Relaxed structures: Zr2Ge

The outermost plane of Ge on both faces of a (101) film of Zr2Ge was replaced by Al, Si or Fe. The film has 15 atoms in its cell. They relaxed, at the in-plane lattice that an earlier step gave it.

A (101) film of Zr2Ge, about 10 Å thick, relaxed in PBEsol (VASP):
15
Lattice="5.3757 -0.0009 0 -1.3349 5.2073 0 0 0 22.1026" pbc="T T F"
Ge 4.719 0.502 6.749
Zr 3.263 2.94 6.666
Zr 0.658 4.973 7.377
Zr 0.732 2.314 8.537
Ge 3.429 1.508 8.985
Zr 3.489 4.308 9.329
Zr 0.629 5.002 10.651
Ge 2.035 2.581 11.051
Zr 4.729 1.819 11.452
Zr 3.347 4.419 12.773
Ge 0.649 3.665 13.117
Zr 2.1 1.253 13.565
Zr 4.694 1.841 14.726
Zr 2.078 3.859 15.437
Ge -0.645 4.665 15.354

A (101) film of Zr2Ge, about 10 Å thick, with Al for the outermost Ge, relaxed in PBEsol (VASP):
15
Lattice="5.3757 -0.0009 0 -1.3349 5.2073 0 0 0 21.7646" pbc="T T F"
Zr 3.026 2.888 6.444
Al 4.734 0.574 6.499
Zr 0.692 4.935 7.238
Zr 0.747 2.321 8.436
Ge 3.461 1.529 8.766
Zr 3.508 4.332 9.135
Zr 0.647 5.02 10.481
Ge 2.064 2.618 10.882
Zr 4.742 1.841 11.283
Zr 3.366 4.442 12.63
Ge 0.662 3.701 12.999
Zr 2.103 1.269 13.329
Zr 4.648 1.865 14.526
Zr 2.086 3.617 15.32
Al -0.579 4.697 15.266

A (101) film of Zr2Ge, about 10 Å thick, with Si for the outermost Ge, relaxed in PBEsol (VASP):
15
Lattice="5.3757 -0.0009 0 -1.3349 5.2073 0 0 0 21.7646" pbc="T T F"
Zr 3.27 2.961 6.497
Si 4.693 0.507 6.688
Zr 0.647 4.982 7.193
Zr 0.731 2.315 8.37
Ge 3.434 1.499 8.803
Zr 3.491 4.305 9.164
Zr 0.629 5 10.484
Ge 2.032 2.577 10.882
Zr 4.727 1.82 11.28
Zr 3.344 4.42 12.6
Ge 0.639 3.667 12.961
Zr 2.101 1.252 13.394
Zr 4.705 1.833 14.571
Si -0.634 4.641 15.077
Zr 2.096 3.871 15.268

A (101) film of Zr2Ge, about 10 Å thick, with Fe for the outermost Ge, relaxed in PBEsol (VASP):
15
Lattice="5.3757 -0.0009 0 -1.3349 5.2073 0 0 0 21.7646" pbc="T T F"
Zr 3.482 2.954 6.479
Fe 4.742 0.279 6.911
Zr 0.795 4.978 7.122
Zr 0.674 2.239 8.401
Ge 3.411 1.533 8.775
Zr 3.462 4.351 9.14
Zr 0.639 4.999 10.488
Ge 2.029 2.574 10.882
Zr 4.724 1.828 11.276
Zr 3.396 4.402 12.625
Ge 0.678 3.654 12.99
Zr 2.042 1.177 13.363
Zr 4.665 1.974 14.642
Fe -0.867 4.632 14.853
Zr 2.037 4.075 15.286
